Relaxed structures from a DFT study of an O vacancy near the interface of SiO2 on relaxed Si0.25Ge0.75(001)

They can include metastable forms and reference structures, such as a clean host or a free molecule. Learned potentials proposed many of the starting structures, and made any amorphous part.

A reaction's end (Ge70H6O71Si66), relaxed in r2SCAN:
213
Lattice="11.2212 0 0 0 11.2212 0 0.0683 0.5976 30.4881" pbc="T T T"
O 10.594 5.558 0.102
O 11.16 0.314 0.359
O 3.59 11.131 0.433
Ge 6.694 1.173 0.495
Ge 1.692 7.423 0.491
O 5.388 9.305 0.453
Si 4.813 4.828 0.713
Si 6.696 6.393 0.731
Si 0.988 1.49 0.808
Si 10.104 10.373 0.835
Si 9.643 4.496 0.884
Si 5.895 8.38 1.716
Si 2.782 0.38 1.815
Ge 5.688 2.937 1.921
Ge 2.926 5.814 1.878
Ge 8.359 0.186 2.034
Ge 0.12 8.643 1.966
Ge 11.061 3.037 2.103
Ge 8.327 5.752 2.324
Ge 4.195 1.602 3.326
Ge 1.471 4.402 3.331
Ge 4.319 7.265 3.29
Ge 7.064 9.819 3.326
Ge 1.604 10.026 3.315
Ge 9.882 7.267 3.424
Ge 9.729 1.594 3.519
Ge 7.031 4.189 3.586
Ge 0.056 0.131 4.748
Si 2.933 8.62 4.749
Ge 5.605 11.303 4.692
Si 2.845 3 4.755
Ge 5.589 5.74 4.794
Ge 0.049 5.779 4.781
Si 8.495 8.606 4.827
Si 8.454 2.936 4.99
Ge 1.457 1.587 6.138
Ge 1.494 7.216 6.127
Ge 7.016 1.48 6.193
Si 4.194 4.355 6.175
Si 9.879 4.373 6.206
Ge 7.085 7.157 6.15
Si 4.25 9.966 6.162
Si 9.876 9.972 6.173
Ge 5.653 8.582 7.544
Ge 2.865 0.147 7.553
Ge 5.606 2.949 7.557
Ge 0.047 2.974 7.573
Ge 2.839 5.763 7.567
Ge 8.482 5.752 7.589
Ge 0.048 8.585 7.564
Ge 8.482 11.334 7.584
Ge 4.226 1.565 9.02
Ge 9.861 1.562 8.996
Ge 1.458 4.347 9.009
Ge 7.07 4.315 8.992
Ge 4.247 7.181 8.981
Ge 9.86 7.182 9.015
Ge 7.075 9.936 9.004
Ge 1.474 9.958 9.008
Si 8.486 2.946 10.393
Si 2.863 2.983 10.405
Ge 0.023 5.724 10.419
Ge 5.632 5.736 10.383
Si 2.882 8.568 10.399
Si 8.455 8.569 10.399
Ge 0.042 11.361 10.418
Ge 5.659 11.356 10.411
Si 9.827 9.943 11.743
Ge 1.484 1.593 11.8
Ge 7.105 1.566 11.806
Si 4.235 4.35 11.775
Si 9.835 4.311 11.782
Ge 1.493 7.134 11.776
Ge 7.052 7.161 11.779
Si 4.263 9.941 11.769
Ge 11.209 8.529 13.08
Ge 0.037 2.989 13.214
Ge 5.666 3.023 13.163
Ge 2.88 5.701 13.238
Ge 8.438 5.699 13.156
Ge 5.616 8.55 13.206
Ge 8.498 11.32 13.206
Ge 2.927 11.367 13.156
Ge 1.419 9.931 14.418
Ge 9.871 7.073 14.536
Ge 4.357 1.578 14.594
Ge 9.866 1.568 14.627
Ge 7.107 9.869 14.627
Ge 1.473 4.315 14.719
Ge 7.011 4.417 14.685
Ge 4.206 7.17 14.693
Si 2.693 8.579 15.93
Ge 0.099 11.316 15.943
Si 8.444 2.975 15.966
Si 8.537 8.447 15.966
Ge 5.769 11.335 16.023
Si 2.883 2.841 16.05
Ge 0.065 5.815 16.102
Ge 5.644 5.881 16.219
Si 2.034 0.834 17.138
Si 10.324 9.491 17.106
Ge 3.775 10.355 17.058
Si 0.858 7.827 17.253
Si 7.201 1.542 17.361
Si 4.222 4.279 17.409
Ge 9.832 4.319 17.424
Si 7.281 7.228 17.596
H 7.332 4.111 17.954
H 6.766 4.608 17.983
H 10.761 3.314 18.126
O 8.412 0.905 18.309
O 3.214 5.091 18.478
O 6.595 8.431 18.53
H 3.978 9.985 18.523
Si 5.493 2.635 18.591
O 9.906 9.944 18.64
O 1.812 0.793 18.795
O 1.029 7.701 18.904
O 4.308 1.57 18.996
Si 8.69 5.785 19.012
Si 9.023 11.078 19.381
O 0.787 5.232 19.642
Si 2.865 1.599 19.729
Si 2.287 4.648 19.738
O 9.864 6.73 19.674
O 2.217 3.061 19.818
Si 0.241 6.733 19.942
O 6.137 3.111 20.011
Si 6.698 9.129 19.987
O 7.731 10.363 20.056
O 7.96 5.02 20.282
O 9.983 0.607 20.471
O 5.241 9.663 20.488
Si 6.649 4.321 20.938
O 5.474 5.429 21.003
O 2.875 5.161 21.145
O 7.183 7.993 21.052
O 3.11 1.054 21.213
O 3.907 7.531 21.253
O 0.558 7.174 21.461
Si 4.132 5.992 21.685
Si 4.411 8.992 21.72
Si 10.539 11.45 21.956
O 3.141 9.859 22.179
O 9.972 9.955 22.178
O 0.923 11.391 22.222
O 6.923 3.631 22.37
Si 2.535 11.352 22.392
Si 6.913 7.973 22.649
O 5.506 8.759 22.92
O 9.918 1.254 23.032
Si 0.456 6.921 23.05
O 6.864 6.45 23.165
O 4.169 5.836 23.294
O 10.984 5.499 23.375
O 8.101 8.661 23.455
Si 9.618 9.149 23.521
O 10.719 8.012 23.736
O 3.087 0.652 23.823
O 1.896 7.019 23.765
Si 6.572 3.086 23.854
O 5.19 2.253 23.964
O 7.704 2.02 24.288
Si 9.314 1.968 24.346
O 9.843 3.469 24.376
Si 3.169 6.331 24.472
Si 10.119 5.011 24.65
Si 7.149 5.914 24.672
Si 4.102 1.419 24.833
O 6.545 4.411 24.807
O 9.644 10.1 24.788
O 8.75 5.847 24.855
O 2.755 5.049 25.348
O 3.904 7.412 25.419
O 9.766 1.239 25.723
O 3.222 2.487 25.658
O 6.494 6.989 25.705
O 4.794 11.637 25.924
O 10.977 5.176 26.002
Si 10.206 10.933 26.007
O 0.602 10.813 26.097
Si 3.219 3.914 26.39
Si 5.162 7.62 26.42
O 5.215 9.193 26.821
O 4.655 4.251 27.044
Si 4.522 10.625 27.18
O 2.912 10.484 27.322
O 9.584 10.307 27.364
Si 1.425 11.055 27.477
O 2.201 3.857 27.618
Si 10.743 5.108 27.591
O 1.318 1.404 27.797
O 4.979 6.763 27.786
O 9.242 5.62 27.944
O 10.951 3.588 28.155
Si 5.234 5.212 28.201
O 6.801 4.817 28.31
O 0.602 6.117 28.269
Si 1.184 2.89 28.388
O 5.046 11.177 28.634
Si 10.318 9.764 28.698
O 0.657 10.241 28.652
O 10.361 8.167 28.882
Si 8.077 5.467 29.052
Si 0.2 7.09 29.507
O 4.528 4.992 29.64
H 7.459 2.323 29.745
O 7.549 6.864 29.735
O 1.575 2.849 29.948
O 9.514 10.399 29.941
O 8.667 4.499 30.233
Si 5.113 11.345 30.273
H 2.764 9.044 30.451

A reaction's end (Ge70H6O71Si66), relaxed in r2SCAN:
213
Lattice="11.2212 0 0 0 11.2212 0 0.0683 0.5976 30.4881" pbc="T T T"
O 10.563 5.546 0.089
O 11.122 0.331 0.348
O 3.56 11.136 0.438
Ge 6.665 1.178 0.505
Ge 1.653 7.423 0.457
O 5.347 9.3 0.485
Si 4.78 4.801 0.71
Si 6.66 6.373 0.703
Si 0.957 1.493 0.826
Si 10.07 10.384 0.827
Si 9.619 4.489 0.884
Si 5.878 8.362 1.721
Si 2.753 0.384 1.821
Ge 5.669 2.941 1.937
Ge 2.894 5.821 1.851
Ge 0.097 8.653 1.944
Ge 8.337 0.201 2.034
Ge 11.037 3.046 2.112
Ge 8.3 5.762 2.304
Ge 4.167 1.613 3.326
Ge 1.449 4.422 3.32
Ge 4.289 7.264 3.275
Ge 7.042 9.829 3.315
Ge 1.578 10.031 3.306
Ge 9.855 7.285 3.401
Ge 9.701 1.608 3.521
Ge 7.013 4.207 3.584
Ge 5.586 0.1 4.681
Ge 0.039 0.152 4.737
Si 2.826 3.027 4.743
Si 2.915 8.635 4.736
Ge 0.027 5.806 4.762
Ge 5.569 5.761 4.783
Si 8.481 8.633 4.809
Si 8.436 2.962 4.988
Ge 1.437 1.619 6.119
Ge 1.469 7.243 6.111
Ge 7.065 7.196 6.125
Si 4.23 9.992 6.145
Ge 6.992 1.508 6.181
Si 4.173 4.384 6.162
Si 9.861 4.408 6.193
Si 9.856 10.001 6.157
Ge 2.852 0.187 7.529
Ge 5.589 2.987 7.541
Ge 2.822 5.798 7.549
Ge 0.031 8.624 7.545
Ge 5.64 8.62 7.524
Ge 8.467 0.15 7.566
Ge 0.036 3.014 7.553
Ge 8.466 5.805 7.561
Ge 4.206 1.61 9.001
Ge 9.845 1.611 8.971
Ge 1.443 4.389 8.993
Ge 7.048 4.383 8.954
Ge 4.226 7.228 8.955
Ge 9.841 7.23 8.997
Ge 1.455 10.008 8.978
Ge 7.059 9.979 8.983
Si 8.482 3.035 10.337
Si 2.848 3.03 10.392
Ge 5.607 5.789 10.361
Ge 11.236 5.781 10.394
Si 2.864 8.624 10.363
Si 8.442 8.623 10.383
Ge 0.035 11.418 10.39
Ge 5.648 11.409 10.383
Ge 7.091 1.677 11.722
Ge 1.482 7.197 11.748
Si 4.238 9.997 11.73
Si 9.822 10.008 11.714
Ge 1.467 1.647 11.79
Si 4.208 4.412 11.762
Si 9.834 4.373 11.757
Ge 7.03 7.214 11.75
Ge 8.513 0.259 13.098
Ge 5.661 3.09 13.125
Ge 8.432 5.762 13.12
Ge 11.206 8.588 13.057
Ge 2.918 11.421 13.137
Ge 0.038 3.064 13.206
Ge 2.847 5.767 13.23
Ge 5.583 8.611 13.161
Ge 1.417 9.983 14.409
Ge 7.069 10.075 14.427
Ge 9.836 7.153 14.509
Ge 4.34 1.664 14.559
Ge 9.864 1.658 14.62
Ge 7.019 4.467 14.644
Ge 1.435 4.401 14.749
Ge 4.187 7.224 14.675
Si 8.523 8.749 15.722
Si 2.66 8.612 15.939
Ge 0.129 11.415 15.924
Si 2.912 2.937 16.048
Si 8.419 3.038 15.98
Ge 5.762 11.414 15.951
Ge 5.671 5.933 16.149
Ge 11.172 5.853 16.153
Si 10.317 9.585 17.028
Ge 3.798 10.399 17.006
Si 2.084 0.905 17.115
Si 7.3 7.462 17.192
Si 0.781 7.867 17.249
Si 7.208 1.562 17.33
Si 4.309 4.349 17.407
Ge 9.787 4.279 17.539
H 8.48 6.597 17.484
H 10.81 3.234 18.03
O 8.388 0.914 18.31
O 3.306 5.143 18.489
O 6.787 8.334 18.501
H 4.056 10.067 18.473
Si 5.577 2.698 18.561
O 9.888 9.961 18.574
O 1.901 0.811 18.773
O 0.879 7.758 18.909
O 4.393 1.667 19.051
H 7.435 5.95 19.09
Si 9.021 11.076 19.361
Si 8.756 5.413 19.465
O 0.889 5.275 19.649
Si 2.922 1.636 19.726
Si 2.377 4.669 19.736
O 2.24 3.084 19.769
O 9.852 6.571 19.846
O 6.377 3.181 19.886
Si 0.243 6.724 19.983
Si 6.799 9.031 19.958
O 7.767 10.317 20.051
O 5.309 9.531 20.401
O 9.999 0.575 20.456
O 8.301 4.642 20.849
Si 6.759 4.166 21.095
O 3.017 5.089 21.148
O 5.642 5.346 21.086
O 7.275 7.94 21.075
O 3.125 1.078 21.214
O 4.021 7.447 21.301
O 0.621 7.172 21.486
Si 4.269 5.908 21.722
Si 4.491 8.944 21.683
Si 10.558 11.411 21.94
O 3.215 9.839 22.084
O 9.996 9.915 22.174
O 0.949 11.34 22.186
Si 2.566 11.31 22.353
O 6.71 3.331 22.452
Si 6.976 7.948 22.669
O 5.587 8.784 22.896
O 9.926 1.211 23.02
Si 0.506 6.898 23.073
O 6.867 6.436 23.22
O 4.238 5.737 23.329
O 11 5.492 23.387
O 8.172 8.602 23.493
Si 9.679 9.126 23.538
O 3.087 0.567 23.812
O 1.954 6.937 23.772
O 10.808 8.018 23.769
Si 6.55 2.962 24.002
O 5.168 2.171 24.196
Si 9.337 1.929 24.342
O 9.793 3.455 24.294
O 7.722 1.921 24.396
Si 3.215 6.236 24.483
Si 10.12 4.974 24.639
Si 7.171 5.876 24.715
O 6.604 4.357 24.848
O 9.703 10.105 24.786
Si 4.025 1.3 24.917
O 8.775 5.84 24.874
O 2.795 4.945 25.345
O 3.93 7.332 25.429
O 9.877 1.246 25.712
O 3.103 2.351 25.725
O 6.513 6.925 25.774
O 10.968 5.063 26.005
Si 10.254 10.927 26.02
O 4.696 11.489 25.981
O 0.641 10.768 26.164
Si 3.187 3.805 26.41
Si 5.157 7.525 26.469
O 5.184 9.084 26.926
O 4.635 4.086 27.074
Si 4.485 10.517 27.269
O 9.574 10.321 27.361
O 2.884 10.375 27.48
O 2.156 3.834 27.629
Si 10.712 5.051 27.593
Si 1.416 11.005 27.572
O 4.927 6.623 27.794
O 1.324 1.358 27.884
O 9.204 5.557 27.928
O 10.924 3.545 28.196
Si 5.204 5.079 28.215
O 0.548 6.101 28.247
O 6.779 4.721 28.324
Si 1.164 2.861 28.427
Si 10.259 9.751 28.712
O 0.601 10.211 28.724
O 5.053 11.14 28.671
O 10.29 8.149 28.872
Si 8.045 5.411 29.046
Si 0.149 7.079 29.483
H 7.413 2.317 29.741
O 4.504 4.881 29.66
O 7.505 6.817 29.703
O 9.452 10.394 29.949
O 1.567 2.867 29.983
O 8.646 4.471 30.243
Si 5.091 11.34 30.304
H 2.728 9.036 30.41

A reaction's end (Ge70H6O71Si66), relaxed in r2SCAN:
213
Lattice="11.2212 0 0 0 11.2212 0 0.0683 0.5976 30.4881" pbc="T T T"
O 10.593 5.556 0.101
O 11.157 0.315 0.36
O 3.586 11.13 0.431
Ge 6.689 1.172 0.494
Ge 1.688 7.423 0.491
O 5.384 9.304 0.454
Si 4.81 4.83 0.712
Si 6.694 6.394 0.733
Si 0.984 1.49 0.816
Si 10.1 10.373 0.834
Si 9.641 4.495 0.885
Si 5.891 8.38 1.716
Si 2.779 0.378 1.815
Ge 5.684 2.937 1.919
Ge 2.922 5.815 1.879
Ge 8.355 0.186 2.033
Ge 0.115 8.643 1.966
Ge 11.056 3.037 2.108
Ge 8.325 5.752 2.325
Ge 4.192 1.601 3.326
Ge 1.469 4.402 3.333
Ge 4.316 7.264 3.291
Ge 7.061 9.819 3.326
Ge 1.6 10.025 3.315
Ge 9.879 7.267 3.425
Ge 9.724 1.592 3.522
Ge 7.028 4.188 3.586
Ge 0.053 0.131 4.75
Si 2.93 8.62 4.75
Ge 5.602 11.304 4.692
Si 2.843 2.999 4.755
Ge 5.587 5.739 4.795
Ge 0.046 5.779 4.782
Si 8.493 8.605 4.827
Si 8.45 2.936 4.992
Ge 1.456 1.587 6.138
Ge 1.491 7.216 6.128
Ge 7.013 1.48 6.195
Si 4.192 4.353 6.176
Si 9.876 4.373 6.207
Ge 7.084 7.157 6.151
Si 4.247 9.967 6.162
Si 9.873 9.971 6.175
Ge 5.651 8.582 7.543
Ge 2.863 0.147 7.555
Ge 5.603 2.948 7.56
Ge 0.045 2.974 7.572
Ge 2.837 5.762 7.567
Ge 8.481 5.752 7.593
Ge 0.046 8.584 7.566
Ge 8.479 11.333 7.584
Ge 4.223 1.564 9.025
Ge 9.859 1.562 8.995
Ge 1.455 4.348 9.009
Ge 7.067 4.315 8.994
Ge 4.245 7.181 8.979
Ge 9.86 7.182 9.02
Ge 7.072 9.935 9.004
Ge 1.473 9.958 9.009
Si 8.486 2.945 10.392
Si 2.857 2.984 10.406
Ge 0.025 5.724 10.424
Ge 5.628 5.738 10.383
Si 2.881 8.566 10.399
Si 8.453 8.57 10.4
Ge 0.039 11.361 10.418
Ge 5.657 11.352 10.414
Si 9.824 9.944 11.744
Ge 1.479 1.593 11.801
Ge 7.105 1.565 11.803
Si 9.835 4.309 11.783
Si 4.226 4.355 11.774
Ge 1.497 7.136 11.783
Ge 7.049 7.162 11.779
Si 4.261 9.934 11.773
Ge 5.66 3.026 13.149
Ge 11.208 8.53 13.08
Ge 0.034 2.988 13.22
Ge 8.437 5.7 13.152
Ge 5.613 8.544 13.215
Ge 8.498 11.323 13.208
Ge 2.922 11.364 13.152
Ge 2.884 5.707 13.253
Ge 1.416 9.933 14.422
Ge 9.87 7.071 14.533
Ge 4.357 1.578 14.577
Ge 9.857 1.573 14.635
Ge 7.108 9.869 14.626
Ge 1.467 4.319 14.726
Ge 6.999 4.418 14.671
Ge 4.22 7.163 14.721
Si 2.691 8.583 15.935
Ge 0.095 11.32 15.949
Si 2.895 2.844 16.036
Si 8.414 2.982 15.955
Si 8.539 8.445 15.963
Ge 5.769 11.343 16.011
Ge 0.042 5.806 16.112
Ge 5.672 5.863 16.246
Ge 3.77 10.377 17.041
Si 2.034 0.852 17.128
Si 10.32 9.491 17.111
Si 0.851 7.822 17.251
Si 7.207 1.544 17.354
Si 4.245 4.266 17.401
Ge 9.767 4.315 17.419
Si 7.283 7.23 17.6
H 10.682 3.312 18.142
O 8.417 0.902 18.297
O 3.203 5.013 18.483
H 3.868 7.165 18.504
H 4.229 7.813 18.514
O 6.62 8.457 18.523
H 3.978 10.045 18.514
Si 5.521 2.646 18.565
O 9.895 9.937 18.646
O 1.826 0.805 18.785
O 1.031 7.683 18.901
O 4.315 1.609 18.986
Si 8.664 5.789 18.993
Si 9.019 11.081 19.382
O 0.776 5.208 19.63
O 9.86 6.718 19.64
Si 2.879 1.594 19.733
Si 2.272 4.618 19.755
O 2.2 3.036 19.897
Si 0.233 6.711 19.927
O 6.188 3.129 19.964
Si 6.701 9.138 19.988
O 7.723 10.382 20.067
O 7.942 5.045 20.269
O 9.985 0.612 20.467
O 5.233 9.648 20.488
Si 6.643 4.331 20.924
O 5.451 5.416 20.992
O 7.19 7.997 21.046
O 2.854 5.183 21.144
O 3.158 1.007 21.194
O 3.912 7.529 21.317
O 0.541 7.153 21.448
Si 4.125 5.98 21.701
Si 4.423 8.995 21.746
Si 10.552 11.456 21.948
O 3.149 9.851 22.214
O 9.997 9.957 22.174
O 0.939 11.41 22.2
O 6.906 3.631 22.353
Si 2.549 11.349 22.391
Si 6.93 7.978 22.645
O 5.539 8.786 22.93
O 9.931 1.255 23.03
Si 0.464 6.908 23.039
O 6.857 6.453 23.157
O 4.171 5.783 23.306
O 10.986 5.492 23.375
O 8.133 8.644 23.444
Si 9.645 9.146 23.515
O 1.91 6.998 23.741
O 10.748 8.013 23.732
O 3.083 0.669 23.819
Si 6.57 3.088 23.842
O 5.184 2.264 23.968
O 7.7 2.014 24.26
Si 9.31 1.966 24.337
O 9.83 3.47 24.377
Si 3.171 6.312 24.471
Si 10.117 5.011 24.65
Si 7.152 5.918 24.665
Si 4.099 1.427 24.836
O 6.56 4.411 24.799
O 8.753 5.858 24.846
O 9.658 10.094 24.783
O 2.741 5.049 25.365
O 3.91 7.404 25.403
O 9.749 1.236 25.717
O 3.216 2.486 25.667
O 6.497 6.991 25.7
O 4.791 11.639 25.921
O 10.973 5.171 26.003
Si 10.204 10.935 26.005
O 0.6 10.829 26.099
Si 3.216 3.913 26.401
Si 5.162 7.619 26.411
O 5.208 9.193 26.812
O 4.657 4.25 27.044
Si 4.518 10.625 27.177
O 2.909 10.485 27.321
O 9.582 10.305 27.361
Si 1.423 11.06 27.48
O 2.206 3.858 27.635
Si 10.74 5.108 27.592
O 1.32 1.407 27.811
O 4.977 6.764 27.777
O 9.239 5.62 27.945
O 10.95 3.589 28.159
Si 5.234 5.214 28.199
O 6.8 4.818 28.311
O 0.599 6.12 28.267
Si 1.183 2.893 28.399
O 0.654 10.239 28.65
O 5.043 11.173 28.632
Si 10.315 9.764 28.697
O 10.356 8.167 28.884
Si 8.075 5.468 29.053
Si 0.197 7.09 29.506
O 4.526 4.998 29.638
H 7.454 2.322 29.744
O 7.546 6.864 29.736
O 9.511 10.402 29.938
O 1.571 2.856 29.959
O 8.664 4.499 30.235
Si 5.109 11.343 30.271
H 2.759 9.044 30.45

A reaction's end (Ge70H6O71Si66), relaxed in r2SCAN:
213
Lattice="11.2212 0 0 0 11.2212 0 0.0683 0.5976 30.4881" pbc="T T T"
O 10.599 5.552 0.102
O 11.159 0.319 0.359
O 3.589 11.133 0.436
Ge 6.693 1.177 0.497
Ge 1.69 7.424 0.487
O 5.387 9.307 0.452
Si 4.812 4.828 0.717
Si 6.695 6.393 0.73
Si 0.988 1.492 0.819
Si 10.102 10.378 0.833
Si 9.645 4.495 0.888
Si 5.895 8.382 1.714
Si 2.782 0.381 1.819
Ge 5.689 2.94 1.925
Ge 2.925 5.818 1.877
Ge 8.36 0.191 2.034
Ge 0.119 8.646 1.963
Ge 11.06 3.039 2.11
Ge 8.328 5.756 2.323
Ge 4.196 1.605 3.328
Ge 1.473 4.405 3.332
Ge 4.319 7.267 3.289
Ge 7.064 9.822 3.324
Ge 1.604 10.027 3.316
Ge 9.883 7.272 3.423
Ge 9.728 1.596 3.523
Ge 7.034 4.193 3.587
Ge 0.058 0.135 4.748
Si 2.936 8.623 4.748
Ge 5.607 11.307 4.692
Si 2.848 3.004 4.755
Ge 5.591 5.745 4.794
Ge 0.051 5.783 4.779
Si 8.497 8.611 4.825
Si 8.456 2.941 4.992
Ge 1.46 1.592 6.137
Ge 1.496 7.219 6.125
Ge 7.088 7.164 6.149
Ge 7.018 1.485 6.193
Si 4.196 4.359 6.175
Si 9.883 4.378 6.205
Si 4.253 9.971 6.161
Si 9.877 9.977 6.172
Ge 5.656 8.588 7.544
Ge 2.868 0.152 7.552
Ge 0.051 2.979 7.572
Ge 5.609 2.955 7.557
Ge 2.843 5.768 7.566
Ge 8.489 5.761 7.587
Ge 0.052 8.59 7.56
Ge 8.485 11.34 7.583
Ge 4.229 1.57 9.02
Ge 9.865 1.568 8.995
Ge 7.076 4.325 8.985
Ge 1.462 4.352 9.008
Ge 4.248 7.188 8.98
Ge 9.866 7.192 9.015
Ge 7.08 9.942 9.003
Ge 1.477 9.962 9.003
Si 2.866 2.988 10.404
Si 8.491 2.958 10.386
Ge 0.031 5.735 10.417
Ge 5.641 5.747 10.377
Si 2.881 8.575 10.398
Si 8.463 8.579 10.4
Ge 0.046 11.363 10.414
Ge 5.663 11.36 10.409
Si 9.834 9.951 11.749
Ge 1.486 1.592 11.796
Ge 7.109 1.579 11.794
Si 9.839 4.327 11.774
Si 4.243 4.361 11.763
Ge 1.495 7.145 11.785
Ge 7.058 7.172 11.776
Si 4.264 9.944 11.767
Ge 5.668 3.032 13.149
Ge 11.207 8.533 13.098
Ge 0.039 2.999 13.196
Ge 2.904 5.717 13.233
Ge 8.445 5.714 13.154
Ge 5.619 8.557 13.205
Ge 8.505 11.343 13.198
Ge 2.931 11.368 13.156
Ge 1.434 9.928 14.429
Ge 4.362 1.592 14.583
Ge 9.859 1.604 14.617
Ge 9.859 7.08 14.56
Ge 7.101 9.902 14.609
Ge 1.502 4.306 14.687
Ge 7.01 4.423 14.666
Ge 4.237 7.165 14.71
Si 2.729 8.58 15.947
Ge 0.112 11.365 15.912
Si 2.901 2.854 16.046
Si 8.427 3.002 15.963
Si 8.496 8.483 15.968
Ge 5.776 11.366 16.017
Ge 0.102 5.788 16.076
Ge 5.673 5.853 16.234
Si 10.345 9.549 17.049
Si 2.041 0.851 17.121
Ge 3.789 10.377 17.054
Si 0.867 7.851 17.235
Si 7.21 1.571 17.366
Si 4.246 4.288 17.413
Ge 9.802 4.322 17.425
H 10.042 6.874 17.529
Si 7.23 7.227 17.621
H 9.571 7.42 17.761
H 10.69 3.297 18.152
O 8.415 0.915 18.302
O 3.246 5.101 18.49
O 6.511 8.413 18.547
H 3.988 10.018 18.523
Si 5.488 2.632 18.579
O 9.915 9.953 18.6
O 1.8 0.807 18.776
O 4.3 1.548 18.932
O 0.891 7.686 18.894
Si 8.645 5.752 19.058
Si 9.022 11.07 19.358
O 0.802 5.214 19.621
Si 2.875 1.587 19.705
Si 2.305 4.647 19.738
O 2.258 3.06 19.82
O 9.812 6.577 19.893
O 6.038 3.077 20.041
Si 0.207 6.684 19.977
Si 6.668 9.128 19.991
O 7.729 10.339 20.016
O 7.883 4.915 20.239
O 9.971 0.593 20.461
O 5.229 9.687 20.517
Si 6.581 4.283 20.95
O 5.452 5.431 21.023
O 7.159 7.995 21.056
O 3.13 1.024 21.181
O 2.86 5.168 21.156
O 3.897 7.541 21.259
O 0.61 7.145 21.471
Si 4.112 6.002 21.698
Si 4.397 8.999 21.739
Si 10.532 11.447 21.946
O 3.122 9.857 22.202
O 9.99 9.943 22.171
O 0.918 11.421 22.203
O 6.883 3.611 22.381
Si 2.53 11.36 22.381
Si 6.902 7.978 22.657
O 5.491 8.755 22.938
O 9.892 1.239 23.024
Si 0.461 6.9 23.057
O 6.867 6.456 23.174
O 4.155 5.848 23.306
O 11.001 5.472 23.381
O 8.088 8.688 23.448
Si 9.618 9.14 23.511
O 10.69 7.977 23.715
O 3.072 0.674 23.81
O 1.883 7.025 23.804
Si 6.557 3.082 23.874
O 5.171 2.263 23.994
O 7.688 2.012 24.296
Si 9.299 1.955 24.342
O 9.828 3.456 24.37
Si 3.163 6.333 24.494
Si 10.12 4.995 24.651
Si 7.155 5.916 24.68
Si 4.079 1.418 24.844
O 6.549 4.414 24.818
O 9.675 10.079 24.784
O 8.757 5.842 24.855
O 2.758 5.043 25.36
O 3.906 7.41 25.439
O 9.756 1.225 25.715
O 3.199 2.475 25.681
O 6.502 6.992 25.715
O 4.771 11.622 25.922
O 10.974 5.149 26.007
Si 10.211 10.925 26.006
O 0.607 10.825 26.11
Si 3.213 3.908 26.405
Si 5.168 7.616 26.434
O 5.216 9.189 26.839
O 4.654 4.236 27.054
Si 4.515 10.619 27.189
O 2.908 10.473 27.345
O 9.583 10.297 27.36
Si 1.424 11.056 27.495
O 2.197 3.863 27.634
Si 10.74 5.1 27.596
O 1.325 1.403 27.823
O 4.986 6.751 27.794
O 9.238 5.612 27.945
O 10.949 3.584 28.173
Si 5.235 5.199 28.208
O 6.801 4.803 28.318
O 0.595 6.12 28.263
Si 1.185 2.891 28.405
O 5.046 11.184 28.636
Si 10.31 9.761 28.701
O 0.649 10.237 28.661
O 10.35 8.165 28.891
Si 8.076 5.46 29.055
Si 0.196 7.089 29.505
O 4.527 4.983 29.647
H 7.456 2.325 29.745
O 7.546 6.858 29.734
O 9.506 10.405 29.94
O 1.58 2.859 29.964
O 8.668 4.496 30.239
Si 5.112 11.349 30.275
H 2.761 9.044 30.445
